Relaxed structures from a DFT study of these cases:
- MoO2Cl2 adsorbed on a full inhibitor layer of (dimethylamino)trimethylsilane (bound by SiMe3(NMe2) + H* → SiC3H9* + C2H7N; 3.4 per nm²) on amorphous InGaZnO4 with 6.9 OH per nm²
- the reaction O-[C3H9Si]* + MoO2Cl2 → O-MoO2Cl* + [C3H9Si]Cl at a full inhibitor layer of (dimethylamino)trimethylsilane (bound by SiMe3(NMe2) + H* → SiC3H9* + C2H7N; 3.4 per nm²) on amorphous InGaZnO4 with 6.9 OH per nm²
- MoO2Cl2 adsorbed on a full inhibitor layer of (dimethylamino)trimethylsilane (bound by SiMe3(NMe2) + H* → SiC3H9* + C2H7N; 3.4 per nm²), less one molecule per cell, on amorphous InGaZnO4 with 6.9 OH per nm²
- the reaction O-[C3H9Si]* + MoO2Cl2 → O-MoO2Cl* + [C3H9Si]Cl at a full inhibitor layer of (dimethylamino)trimethylsilane (bound by SiMe3(NMe2) + H* → SiC3H9* + C2H7N; 3.4 per nm²), less one molecule per cell, on amorphous InGaZnO4 with 6.9 OH per nm²
- the reaction MoO2Cl2 → MoO2Cl* + Cl* at a full inhibitor layer of (dimethylamino)trimethylsilane (bound by SiMe3(NMe2) + H* → SiC3H9* + C2H7N; 3.4 per nm²), less one molecule per cell, on amorphous InGaZnO4 with 6.9 OH per nm²

They can include metastable forms and reference structures, such as a clean host or a free molecule. Learned potentials proposed many of the starting structures, and made any amorphous part.

A slab (C9ClGa12H37In12MoO57Si3Zn12), relaxed in r2SCAN+rVV10 with the first 49 atoms held:
144
Lattice="10.829 0 0 0.3179 10.7511 0 0 0 32.5" pbc="T T F"
H 6.159 1.301 6.038
H 9.985 6.903 6
O 6.706 1.677 6.732
H 1.831 8.44 6.737
O 10.09 6.826 6.95
O 8.868 9.608 7.05
H 6.772 5.285 7.134
O 2.513 8.651 7.381
H 3.297 10.146 7.561
Zn 3.717 7.121 7.902
Zn 6.086 3.032 8.03
O 6.423 4.947 7.963
O 2.601 5.678 8.016
In 7.698 0.346 8.124
Zn 0.766 6.134 8.088
Ga 9.493 8.29 8.071
O 3.888 10.652 8.162
O 5.386 7.717 8.442
O 4.489 2.702 9.114
O 0.259 7.92 9.051
O 1.716 3.176 9.243
Zn 1.709 9.127 9.236
Ga 4.83 9.322 9.173
O 7.258 2.042 9.269
In 2.622 1.39 9.402
H 9.552 5.044 9.396
O 10.501 5.272 9.447
O 6.345 10.305 9.376
O 8.415 7.617 9.45
In 3.377 4.463 9.578
In 6.727 6.307 9.645
O 9.246 10.389 9.787
O 0.994 0.127 9.881
O 3.435 8.629 10.243
In 5.629 1.426 10.6
O 8.09 4.944 10.619
O 4.987 5.459 10.582
Ga 10.218 0.599 10.681
O 9.913 2.411 10.734
Zn 8.079 2.971 10.749
In 10.23 7.105 10.838
In 7.68 9.351 10.783
In 0.573 3.853 10.89
O 3.678 0.929 11.12
O 2.184 5.177 11.183
Zn 4.381 7.154 11.381
O 6.287 7.765 11.385
O 6.467 2.804 11.964
Zn 2.419 8.977 11.968
O 0.561 8.514 11.867
O 6.577 0.068 11.985
O 1.534 2.355 12.109
O 10.402 5.547 12.212
Zn 5.698 4.577 12.268
Ga 8.681 4.993 12.437
O 9.954 0.348 12.519
O 8.751 8.324 12.46
Ga 2.892 1.192 12.857
O 3.291 7.319 12.893
Ga 7.094 7.563 13.096
Ga 10.268 9.34 13.062
O 8.913 3.315 13.185
O 7.192 5.735 13.228
In 2.315 5.417 13.268
O 3.067 10.104 13.321
In 10.754 2.179 13.452
In 6.512 1.219 13.632
O 4.278 4.623 13.607
O 4.44 1.664 13.879
Zn 4.093 8.591 14.151
O 5.996 8.456 14.266
O 1.646 1.336 14.439
O 0.956 4.024 14.518
Ga 4.738 3.27 14.729
O 1.342 6.528 14.826
O 10.789 9.602 14.8
O 6.596 2.939 15.012
Ga 8.4 3.331 14.983
O 7.676 10.738 15.137
H 1.855 7.271 15.225
Zn 1.869 10.3 15.156
O 9.691 2.054 15.402
O 9.14 4.903 15.547
O 8.355 7.92 15.594
O 2.806 8.634 15.646
Zn 9.188 0.258 15.725
Ga 6.966 9.136 15.703
Ga 0.251 5.291 15.764
In 1.596 2.575 16.081
O 3.599 3.374 16.195
Zn 10.349 8.415 16.247
H 4.082 0.574 16.35
Ga 8.586 6.366 16.497
H 3.142 8.579 16.547
H 3.667 4.251 16.62
O 10.373 6.663 16.943
O 1.422 0.683 16.987
H 5.502 1.293 17.108
O 0.88 4.196 17.23
C 4.569 0.762 17.314
O 4.504 5.726 17.27
O 6.121 8.965 17.289
O 10.075 10.026 17.334
H 0.567 0.449 17.377
O 7.367 5.881 17.763
H 3.932 1.437 17.884
H 7.393 0.992 18.131
H 8.921 1.856 18.235
H 3.543 8.015 18.204
H 2.682 9.585 18.18
Si 5.165 9.921 18.23
Mo 5.752 5.418 18.404
C 3.541 9.041 18.581
C 8.284 1.125 18.748
O 5.75 3.756 18.689
H 2.521 6.327 18.686
Si 0.975 4.434 18.889
H 7.833 8.526 18.898
Si 9.587 10.293 18.895
H 0.888 6.904 19.016
H 1.969 2.156 19.139
H 9.342 4.665 19.1
H 3.219 3.394 19.186
C 1.617 6.133 19.263
H 9.421 7.918 19.403
C 2.198 3.162 19.501
C 8.72 8.756 19.492
H 0.539 0.658 19.687
H 7.968 1.578 19.689
C 10.137 4.185 19.677
H 3.387 8.952 19.659
H 9.885 3.13 19.787
C 5.827 10.261 19.944
H 6.459 0.032 19.994
H 0.87 9.681 20.035
C 11.064 10.57 20.002
H 1.879 6.218 20.322
H 4.76 0.138 20.439
Cl 5.317 6.462 20.367
H 8.419 8.823 20.539
H 5.908 9.337 20.519
H 2.196 3.121 20.594
H 10.132 4.631 20.675
H 10.411 0.022 21.023

A slab (C9Cl2Ga12H38In12MoO57Si3Zn12), relaxed in r2SCAN+rVV10 with the first 49 atoms held:
146
Lattice="10.829 0 0 0.3179 10.7511 0 0 0 27.5" pbc="T T F"
H 6.159 1.301 6.038
H 9.985 6.903 6
O 6.706 1.677 6.732
H 1.831 8.44 6.737
O 10.09 6.826 6.95
O 8.868 9.608 7.05
H 6.772 5.285 7.134
O 2.513 8.651 7.381
H 3.297 10.146 7.561
Zn 3.717 7.121 7.902
Zn 6.086 3.032 8.03
O 6.423 4.947 7.963
O 2.601 5.678 8.016
In 7.698 0.346 8.124
Zn 0.766 6.134 8.088
Ga 9.493 8.29 8.071
O 3.888 10.652 8.162
O 5.386 7.717 8.442
O 4.489 2.702 9.114
O 0.259 7.92 9.051
O 1.716 3.176 9.243
Zn 1.709 9.127 9.236
Ga 4.83 9.322 9.173
O 7.258 2.042 9.269
In 2.622 1.39 9.402
H 9.552 5.044 9.396
O 10.501 5.272 9.447
O 6.345 10.305 9.376
O 8.415 7.617 9.45
In 3.377 4.463 9.578
In 6.727 6.307 9.645
O 9.246 10.389 9.787
O 0.994 0.127 9.881
O 3.435 8.629 10.243
In 5.629 1.426 10.6
O 8.09 4.944 10.619
O 4.987 5.459 10.582
Ga 10.218 0.599 10.681
O 9.913 2.411 10.734
Zn 8.079 2.971 10.749
In 10.23 7.105 10.838
In 7.68 9.351 10.783
In 0.573 3.853 10.89
O 3.678 0.929 11.12
O 2.184 5.177 11.183
Zn 4.381 7.154 11.381
O 6.287 7.765 11.385
O 6.467 2.804 11.964
Zn 2.419 8.977 11.968
O 0.561 8.513 11.875
O 6.585 0.068 11.973
O 1.534 2.356 12.11
O 10.392 5.543 12.214
Zn 5.661 4.564 12.296
Ga 8.667 4.986 12.435
O 8.754 8.329 12.446
O 9.945 0.355 12.514
Ga 2.895 1.193 12.856
O 3.316 7.317 12.913
Ga 7.107 7.556 13.103
Ga 10.265 9.35 13.067
O 8.924 3.317 13.204
O 7.166 5.723 13.221
In 2.3 5.437 13.269
O 3.049 10.109 13.322
In 10.757 2.168 13.454
In 6.56 1.238 13.601
O 4.233 4.567 13.664
O 4.475 1.623 13.824
Zn 4.081 8.618 14.174
O 5.997 8.501 14.252
O 1.636 1.361 14.453
O 0.976 4.055 14.525
Ga 4.728 3.197 14.747
O 1.274 6.594 14.77
O 10.805 9.649 14.796
O 6.606 2.929 14.975
Ga 8.407 3.333 15.001
O 7.482 0.039 15.088
H 1.82 7.296 15.202
Zn 1.89 10.319 15.158
O 9.736 2.102 15.44
O 8.388 7.861 15.389
O 9.099 4.9 15.613
Ga 7.122 9.182 15.555
Ga 0.22 5.332 15.739
O 2.782 8.641 15.668
Zn 9.294 0.316 15.836
H 5.182 5.722 15.796
In 1.595 2.63 16.091
Zn 10.36 8.396 16.155
O 3.743 2.953 16.322
Ga 8.535 6.4 16.517
H 3.086 8.682 16.59
H 4.093 2.122 16.703
C 4.745 5.89 16.788
H 4.5 6.955 16.84
O 1.517 0.728 16.933
H 3.813 5.327 16.851
O 10.341 6.685 16.911
O 4.928 0.497 17.119
O 0.968 4.32 17.199
H 6.817 3.285 17.265
O 6.419 8.998 17.297
O 9.908 9.898 17.341
H 6.715 8.127 17.673
H 1.34 0.491 17.847
O 7.276 6.472 17.798
Si 5.973 5.495 18.143
C 6.505 3.713 18.219
O 3.706 9.178 18.182
H 1.288 7.255 18.382
Mo 5.078 10.143 18.418
H 7.426 0.66 18.614
H 5.686 3.089 18.588
H 2.863 6.488 18.608
Si 1.056 4.813 18.805
H 8.821 1.675 18.911
H 7.327 3.616 18.933
C 1.829 6.5 18.951
Si 9.824 10.087 18.978
H 3.155 3.554 19.108
H 9.48 5.396 19.134
C 8.32 0.757 19.236
H 8.606 7.908 19.298
H 1.462 9.95 19.438
H 9.804 3.692 19.503
H 0.574 0.886 19.563
H 1.782 2.573 19.6
C 2.189 3.585 19.616
C 10.197 4.709 19.584
H 10.326 7.81 19.676
C 0.63 10.593 19.746
C 5.327 5.936 19.83
C 9.438 8.441 19.756
H 4.836 6.908 19.874
Cl 4.021 0.921 19.957
H 1.846 6.812 20
H 4.61 5.18 20.159
Cl 6.323 9.209 20.161
H 7.999 0.898 20.269
H 6.15 5.948 20.549
H 10.256 4.951 20.649
H 2.374 3.837 20.664
H 9.209 8.559 20.818
H 0.552 10.489 20.833

A slab (C9Cl2Ga12H38In12MoO57Si3Zn12), relaxed in r2SCAN+rVV10 with the first 49 atoms held:
146
Lattice="10.829 0 0 0.3179 10.7511 0 0 0 27.5" pbc="T T F"
H 6.159 1.301 6.038
H 9.985 6.903 6
O 6.706 1.677 6.732
H 1.831 8.44 6.737
O 10.09 6.826 6.95
O 8.868 9.608 7.05
H 6.772 5.285 7.134
O 2.513 8.651 7.381
H 3.297 10.146 7.561
Zn 3.717 7.121 7.902
Zn 6.086 3.032 8.03
O 6.423 4.947 7.963
O 2.601 5.678 8.016
In 7.698 0.346 8.124
Zn 0.766 6.134 8.088
Ga 9.493 8.29 8.071
O 3.888 10.652 8.162
O 5.386 7.717 8.442
O 4.489 2.702 9.114
O 0.259 7.92 9.051
O 1.716 3.176 9.243
Zn 1.709 9.127 9.236
Ga 4.83 9.322 9.173
O 7.258 2.042 9.269
In 2.622 1.39 9.402
H 9.552 5.044 9.396
O 10.501 5.272 9.447
O 6.345 10.305 9.376
O 8.415 7.617 9.45
In 3.377 4.463 9.578
In 6.727 6.307 9.645
O 9.246 10.389 9.787
O 0.994 0.127 9.881
O 3.435 8.629 10.243
In 5.629 1.426 10.6
O 8.09 4.944 10.619
O 4.987 5.459 10.582
Ga 10.218 0.599 10.681
O 9.913 2.411 10.734
Zn 8.079 2.971 10.749
In 10.23 7.105 10.838
In 7.68 9.351 10.783
In 0.573 3.853 10.89
O 3.678 0.929 11.12
O 2.184 5.177 11.183
Zn 4.381 7.154 11.381
O 6.287 7.765 11.385
O 6.467 2.804 11.964
Zn 2.419 8.977 11.968
O 0.565 8.519 11.868
O 6.611 0.099 11.965
O 1.511 2.335 12.115
Zn 5.728 4.613 12.222
O 10.394 5.519 12.211
O 8.771 8.326 12.396
O 9.971 0.373 12.53
Ga 8.674 4.969 12.453
Ga 2.838 1.177 12.809
O 3.315 7.312 12.916
Ga 10.245 9.354 13.052
O 8.863 3.244 13.167
O 7.162 5.723 13.202
Ga 7.151 7.573 13.167
In 2.317 5.406 13.273
O 3.058 10.117 13.304
In 6.89 1.322 13.531
In 10.795 2.198 13.532
O 4.244 4.48 13.481
O 4.539 1.569 13.883
Zn 4.088 8.595 14.195
O 5.991 8.629 14.179
O 1.775 1.377 14.5
O 0.992 3.984 14.549
H 4.408 0.983 14.683
Ga 4.826 3.3 14.699
O 1.368 6.498 14.827
O 10.798 9.587 14.774
O 7.658 0.06 14.999
O 6.631 2.947 14.998
Ga 8.43 3.377 15.007
Zn 1.838 10.28 15.062
H 1.87 7.256 15.221
O 8.272 7.809 15.162
O 9.703 2.13 15.424
O 9.163 4.976 15.368
Ga 7.149 9.269 15.488
H 5.236 5.87 15.63
O 2.739 8.625 15.632
Ga 0.246 5.272 15.75
Zn 9.449 0.333 15.981
O 3.653 3.364 16.105
O 4.504 0.345 16.178
In 1.611 2.528 16.232
Zn 10.389 8.375 16.154
Ga 8.508 6.408 16.343
H 3.775 5.802 16.623
C 4.803 6.166 16.595
H 4.78 7.258 16.608
H 3.033 8.696 16.558
O 0.698 0.619 16.717
O 10.301 6.665 16.84
H 4.068 3.284 16.973
O 0.869 4.221 17.269
O 9.649 9.715 17.364
H 6.14 3.175 17.471
H 0.871 0.281 17.603
Cl 6.471 9.124 17.565
O 7.426 5.981 17.666
Mo 3.973 0.259 17.845
O 2.86 1.606 17.954
Si 5.881 5.621 18.031
O 3.347 9.599 18.064
C 5.835 3.774 18.336
H 7.671 1.138 18.52
H 9.328 1.768 18.548
H 2.683 6.444 18.462
H 1.083 7.194 18.499
H 4.87 3.414 18.707
Si 0.889 4.759 18.875
C 8.63 1.079 19.04
H 9.299 5.4 18.987
C 1.71 6.43 18.957
Si 9.646 10.098 18.977
H 6.552 3.543 19.13
H 0.802 0.305 19.447
H 5.067 7.487 19.48
H 8.738 7.852 19.483
H 1.159 9.291 19.459
C 9.996 4.801 19.571
C 5.374 6.45 19.622
Cl 5.218 0.643 19.739
H 2.925 3.512 19.672
H 9.584 3.793 19.66
C 0.547 10.16 19.706
H 1.466 2.566 19.935
C 1.869 3.58 19.935
H 1.88 6.71 20.001
C 8.701 8.83 19.971
H 8.472 1.443 20.059
H 4.546 5.916 20.095
H 7.649 9.09 20.089
H 6.217 6.44 20.318
H 10.034 5.224 20.58
H 0.45 10.181 20.796
H 1.811 3.954 20.962
H 9.138 8.724 20.967

A slab (C9Cl2Ga12H38In12MoO57Si3Zn12), relaxed in r2SCAN+rVV10 with the first 49 atoms held:
146
Lattice="10.829 0 0 0.3179 10.7511 0 0 0 27.5" pbc="T T F"
H 6.159 1.301 6.038
H 9.985 6.903 6
O 6.706 1.677 6.732
H 1.831 8.44 6.737
O 10.09 6.826 6.95
O 8.868 9.608 7.05
H 6.772 5.285 7.134
O 2.513 8.651 7.381
H 3.297 10.146 7.561
Zn 3.717 7.121 7.902
Zn 6.086 3.032 8.03
O 6.423 4.947 7.963
O 2.601 5.678 8.016
In 7.698 0.346 8.124
Zn 0.766 6.134 8.088
Ga 9.493 8.29 8.071
O 3.888 10.652 8.162
O 5.386 7.717 8.442
O 4.489 2.702 9.114
O 0.259 7.92 9.051
O 1.716 3.176 9.243
Zn 1.709 9.127 9.236
Ga 4.83 9.322 9.173
O 7.258 2.042 9.269
In 2.622 1.39 9.402
H 9.552 5.044 9.396
O 10.501 5.272 9.447
O 6.345 10.305 9.376
O 8.415 7.617 9.45
In 3.377 4.463 9.578
In 6.727 6.307 9.645
O 9.246 10.389 9.787
O 0.994 0.127 9.881
O 3.435 8.629 10.243
In 5.629 1.426 10.6
O 8.09 4.944 10.619
O 4.987 5.459 10.582
Ga 10.218 0.599 10.681
O 9.913 2.411 10.734
Zn 8.079 2.971 10.749
In 10.23 7.105 10.838
In 7.68 9.351 10.783
In 0.573 3.853 10.89
O 3.678 0.929 11.12
O 2.184 5.177 11.183
Zn 4.381 7.154 11.381
O 6.287 7.765 11.385
O 6.467 2.804 11.964
Zn 2.419 8.977 11.968
O 0.561 8.513 11.874
O 6.585 0.068 11.973
O 1.534 2.355 12.109
O 10.391 5.543 12.214
Zn 5.66 4.564 12.294
Ga 8.666 4.986 12.436
O 8.754 8.329 12.447
O 9.945 0.355 12.514
Ga 2.895 1.193 12.856
O 3.317 7.317 12.913
Ga 7.107 7.555 13.102
Ga 10.266 9.35 13.067
O 8.923 3.317 13.205
O 7.166 5.723 13.22
In 2.3 5.436 13.268
O 3.05 10.108 13.322
In 10.757 2.169 13.453
In 6.561 1.238 13.602
O 4.232 4.565 13.661
O 4.475 1.622 13.827
Zn 4.083 8.617 14.173
O 5.999 8.5 14.255
O 1.636 1.36 14.451
O 0.974 4.055 14.522
Ga 4.729 3.198 14.746
O 1.275 6.592 14.771
O 10.807 9.648 14.796
O 6.606 2.928 14.977
Ga 8.407 3.334 15.003
O 7.485 0.04 15.088
H 1.821 7.293 15.203
Zn 1.891 10.318 15.157
O 9.737 2.103 15.441
O 8.393 7.862 15.394
O 9.097 4.901 15.615
Ga 7.127 9.182 15.554
Ga 0.219 5.331 15.738
O 2.785 8.641 15.67
Zn 9.297 0.315 15.835
H 5.227 5.721 15.769
In 1.593 2.628 16.089
Zn 10.365 8.395 16.157
O 3.742 2.957 16.32
Ga 8.539 6.401 16.522
H 3.088 8.683 16.591
H 4.091 2.127 16.702
H 3.836 5.343 16.801
C 4.773 5.899 16.752
H 4.534 6.967 16.791
O 1.526 0.727 16.932
O 10.345 6.685 16.913
O 4.929 0.497 17.113
O 0.962 4.315 17.197
H 6.832 3.293 17.278
O 6.431 9.006 17.303
O 9.918 9.899 17.343
H 6.729 8.138 17.684
H 1.329 0.49 17.842
O 7.285 6.478 17.809
Si 5.972 5.507 18.133
C 6.497 3.724 18.224
O 3.71 9.195 18.195
H 1.24 7.261 18.443
Mo 5.09 10.149 18.419
H 2.834 6.506 18.497
H 7.427 0.658 18.602
H 5.666 3.104 18.572
Si 1.064 4.808 18.802
H 8.822 1.68 18.879
C 1.837 6.495 18.935
H 7.301 3.624 18.958
Si 9.83 10.097 18.979
H 3.166 3.549 19.086
C 8.323 0.767 19.22
H 9.496 5.402 19.155
H 8.629 7.908 19.305
H 1.466 9.965 19.444
H 9.812 3.694 19.512
H 0.58 0.902 19.553
H 1.797 2.564 19.58
C 2.203 3.577 19.6
C 10.212 4.708 19.595
H 10.343 7.833 19.716
C 0.634 10.611 19.745
C 5.292 5.956 19.804
H 4.8 6.927 19.83
C 9.447 8.457 19.77
Cl 4.066 0.938 19.962
H 1.951 6.772 19.988
H 4.567 5.203 20.121
Cl 6.329 9.201 20.163
H 8.005 0.925 20.252
H 6.099 5.973 20.541
H 2.394 3.822 20.648
H 10.283 4.943 20.661
H 9.198 8.586 20.827
H 0.555 10.517 20.833

A slab (C9Ga12H38In12O55Si3Zn12), relaxed in r2SCAN+rVV10 with the first 49 atoms held:
141
Lattice="10.829 0 0 0.3179 10.7511 0 0 0 30" pbc="T T F"
H 6.159 1.301 6.038
H 9.985 6.903 6
O 6.706 1.677 6.732
H 1.831 8.44 6.737
O 10.09 6.826 6.95
O 8.868 9.608 7.05
H 6.772 5.285 7.134
O 2.513 8.651 7.381
H 3.297 10.146 7.561
Zn 3.717 7.121 7.902
Zn 6.086 3.032 8.03
O 6.423 4.947 7.963
O 2.601 5.678 8.016
In 7.698 0.346 8.124
Zn 0.766 6.134 8.088
Ga 9.493 8.29 8.071
O 3.888 10.652 8.162
O 5.386 7.717 8.442
O 4.489 2.702 9.114
O 0.259 7.92 9.051
O 1.716 3.176 9.243
Zn 1.709 9.127 9.236
Ga 4.83 9.322 9.173
O 7.258 2.042 9.269
In 2.622 1.39 9.402
H 9.552 5.044 9.396
O 10.501 5.272 9.447
O 6.345 10.305 9.376
O 8.415 7.617 9.45
In 3.377 4.463 9.578
In 6.727 6.307 9.645
O 9.246 10.389 9.787
O 0.994 0.127 9.881
O 3.435 8.629 10.243
In 5.629 1.426 10.6
O 8.09 4.944 10.619
O 4.987 5.459 10.582
Ga 10.218 0.599 10.681
O 9.913 2.411 10.734
Zn 8.079 2.971 10.749
In 10.23 7.105 10.838
In 7.68 9.351 10.783
In 0.573 3.853 10.89
O 3.678 0.929 11.12
O 2.184 5.177 11.183
Zn 4.381 7.154 11.381
O 6.287 7.765 11.385
O 6.467 2.804 11.964
Zn 2.419 8.977 11.968
O 0.564 8.503 11.885
O 6.595 0.081 11.958
O 1.536 2.36 12.114
O 10.393 5.538 12.216
Zn 5.663 4.569 12.295
Ga 8.669 4.981 12.439
O 8.767 8.318 12.443
O 9.954 0.347 12.518
Ga 2.894 1.19 12.856
O 3.313 7.319 12.915
Ga 7.113 7.554 13.089
Ga 10.271 9.341 13.08
O 8.908 3.305 13.211
O 7.172 5.72 13.221
In 2.305 5.441 13.279
O 3.035 10.111 13.321
In 10.748 2.171 13.441
In 6.565 1.248 13.59
O 4.236 4.561 13.663
O 4.473 1.614 13.845
O 6.006 8.514 14.182
Zn 4.1 8.629 14.163
O 1.627 1.355 14.45
O 0.961 4.078 14.526
Ga 4.723 3.196 14.753
O 10.815 9.635 14.816
O 1.353 6.593 14.852
O 7.465 0.019 15.029
O 6.6 2.928 15.023
Ga 8.407 3.346 15.015
Zn 1.891 10.316 15.172
H 1.892 7.266 15.316
O 9.748 2.111 15.456
O 8.358 7.913 15.468
O 9.104 4.925 15.59
Ga 7.022 9.193 15.587
Zn 9.236 0.311 15.765
Ga 0.22 5.353 15.765
H 5.11 5.714 15.821
O 2.933 8.755 15.76
In 1.508 2.602 16.084
Zn 10.288 8.434 16.214
O 3.67 3.014 16.301
Ga 8.513 6.407 16.522
H 3.435 8.932 16.566
C 4.683 5.983 16.796
H 4.503 7.059 16.76
H 4.059 2.345 16.879
H 3.721 5.476 16.89
O 10.328 6.699 16.93
O 1.504 0.72 17.012
O 5.997 9.283 17.078
O 0.92 4.279 17.212
O 9.894 9.994 17.358
H 6.463 3.289 17.487
H 0.803 0.485 17.63
H 6.224 8.537 17.646
O 7.3 6.335 17.818
Si 5.879 5.608 18.18
H 6.839 0.28 18.41
H 8.011 1.603 18.411
C 6.166 3.781 18.417
H 2.563 6.461 18.701
H 5.287 3.258 18.802
H 0.901 7.04 18.848
C 7.711 0.688 18.929
Si 0.964 4.576 18.86
Si 9.432 10.218 18.93
H 6.969 3.634 19.143
H 1.959 2.3 19.238
H 3.179 3.574 19.228
H 9.395 5.103 19.168
C 1.607 6.289 19.201
H 8.107 8.118 19.19
H 9.676 3.361 19.294
H 10.815 1.186 19.565
C 2.166 3.326 19.554
C 10.08 4.343 19.553
H 5.044 7.413 19.682
H 9.773 7.884 19.695
C 8.944 8.596 19.703
C 5.303 6.356 19.791
H 0.944 10.304 19.805
C 10.559 0.174 19.891
H 7.407 0.975 19.94
H 4.425 5.842 20.188
H 1.767 6.432 20.274
H 6.099 6.283 20.536
H 2.162 3.338 20.647
H 10.082 4.421 20.644
H 8.651 8.751 20.746
H 10.311 0.242 20.954

A slab (C9Ga12H38In12O55Si3Zn12), relaxed in r2SCAN+rVV10 with the first 49 atoms held:
141
Lattice="10.829 0 0 0.3179 10.7511 0 0 0 30" pbc="T T F"
H 6.159 1.301 6.038
H 9.985 6.903 6
O 6.706 1.677 6.732
H 1.831 8.44 6.737
O 10.09 6.826 6.95
O 8.868 9.608 7.05
H 6.772 5.285 7.134
O 2.513 8.651 7.381
H 3.297 10.146 7.561
Zn 3.717 7.121 7.902
Zn 6.086 3.032 8.03
O 6.423 4.947 7.963
O 2.601 5.678 8.016
In 7.698 0.346 8.124
Zn 0.766 6.134 8.088
Ga 9.493 8.29 8.071
O 3.888 10.652 8.162
O 5.386 7.717 8.442
O 4.489 2.702 9.114
O 0.259 7.92 9.051
O 1.716 3.176 9.243
Zn 1.709 9.127 9.236
Ga 4.83 9.322 9.173
O 7.258 2.042 9.269
In 2.622 1.39 9.402
H 9.552 5.044 9.396
O 10.501 5.272 9.447
O 6.345 10.305 9.376
O 8.415 7.617 9.45
In 3.377 4.463 9.578
In 6.727 6.307 9.645
O 9.246 10.389 9.787
O 0.994 0.127 9.881
O 3.435 8.629 10.243
In 5.629 1.426 10.6
O 8.09 4.944 10.619
O 4.987 5.459 10.582
Ga 10.218 0.599 10.681
O 9.913 2.411 10.734
Zn 8.079 2.971 10.749
In 10.23 7.105 10.838
In 7.68 9.351 10.783
In 0.573 3.853 10.89
O 3.678 0.929 11.12
O 2.184 5.177 11.183
Zn 4.381 7.154 11.381
O 6.287 7.765 11.385
O 6.467 2.804 11.964
Zn 2.419 8.977 11.968
O 0.558 8.509 11.883
O 6.593 0.079 11.967
O 1.539 2.359 12.114
O 10.396 5.538 12.211
Zn 5.673 4.573 12.286
Ga 8.676 4.977 12.44
O 9.96 0.349 12.523
O 8.758 8.316 12.468
Ga 2.895 1.189 12.863
O 3.307 7.319 12.907
Ga 7.098 7.543 13.073
Ga 10.272 9.344 13.085
O 8.903 3.297 13.205
O 7.178 5.716 13.217
In 2.314 5.429 13.279
O 3.043 10.109 13.322
In 10.755 2.184 13.446
In 6.567 1.268 13.592
O 4.257 4.58 13.645
O 4.467 1.628 13.866
O 6.004 8.465 14.197
Zn 4.092 8.617 14.169
O 1.63 1.346 14.453
O 0.953 4.064 14.522
Ga 4.729 3.215 14.75
O 10.789 9.618 14.831
O 1.373 6.571 14.852
O 7.452 0.029 15.04
O 6.607 2.95 15.027
Ga 8.413 3.376 15.016
Zn 1.882 10.307 15.185
H 1.885 7.278 15.3
O 9.743 2.126 15.459
O 9.124 4.977 15.521
Ga 6.944 9.233 15.602
Zn 9.232 0.318 15.743
O 8.28 7.976 15.727
O 2.89 8.712 15.741
Ga 0.228 5.354 15.757
H 5.108 5.726 15.837
In 1.493 2.582 16.093
O 3.625 3.095 16.255
Zn 10.254 8.459 16.28
H 3.418 8.854 16.539
Ga 8.526 6.375 16.595
C 4.786 6.102 16.816
H 4.881 7.192 16.777
H 3.812 3.765 16.923
H 3.717 5.889 16.926
O 10.349 6.698 16.94
O 5.692 9.423 16.908
O 1.444 0.694 17.016
O 0.926 4.272 17.223
H 5.584 10.341 17.175
O 9.965 10.074 17.38
H 0.659 0.435 17.517
H 6.181 3.146 17.637
O 7.42 5.903 17.889
Si 5.874 5.537 18.234
H 6.915 0.539 18.298
H 8.19 1.749 18.4
C 5.832 3.691 18.519
H 4.867 3.27 18.807
H 2.388 6.448 18.844
C 7.791 0.848 18.875
Si 0.855 4.497 18.884
H 7.73 8.393 18.868
Si 9.38 10.236 18.918
H 2.017 2.27 19.11
H 9.215 4.84 19.05
H 0.714 6.958 19.056
H 9.66 3.147 19.294
H 6.53 3.469 19.331
C 1.446 6.203 19.341
H 9.294 7.8 19.43
C 9.96 4.178 19.498
C 8.6 8.643 19.48
C 2.022 3.235 19.627
H 3.049 3.605 19.633
H 5.3 7.513 19.604
H 0.088 0.916 19.772
C 5.371 6.437 19.787
H 7.443 1.131 19.871
H 0.767 9.956 20.004
C 10.798 10.703 20.042
H 4.405 6.096 20.167
H 1.618 6.265 20.419
H 8.256 8.724 20.515
H 9.918 4.318 20.582
H 6.115 6.279 20.572
H 1.75 3.041 20.669
H 10.147 0.027 21.081
